Relaxed point defects in Sc4ZnGa3 (Amm2)

Each is one defect in a periodic cell, named by the atoms that it adds and removes. Nearby atoms may have rearranged, and its site needn't be the most stable one. Unless it was free, the lattice is the bulk crystal's, which may come from another functional.

One interstitial He atom (Ga6HeSc8Zn2, net moment 2.2 μB), relaxed in r2SCAN with the lattice free:
17
Lattice="0.0075 -1.8288 -5.2697 -0.0008 -7.3307 0.0048 -8.1793 10.9951 0.0043" pbc="T T T"
Ga -6.128 3.616 -4.505
Ga -2.034 -3.68 -4.449
Ga -6.124 0.035 -4.418
Ga -2.051 -0.002 -4.424
Sc -0.029 -5.509 -3.747
Sc -4.035 -1.85 -3.724
Sc -4.085 1.832 -3.64
Sc -8.172 9.158 -3.65
He -6.295 5.46 -2.452
Sc -1.999 -3.682 -1.541
Sc -2.066 -0.009 -1.539
Sc -6.136 3.571 -1.503
Sc -6.144 7.405 -1.44
Ga -4.054 -1.876 -0.777
Ga -4.061 1.852 -0.752
Zn -0.063 -5.562 -0.725
Zn -0.023 -1.795 -0.749
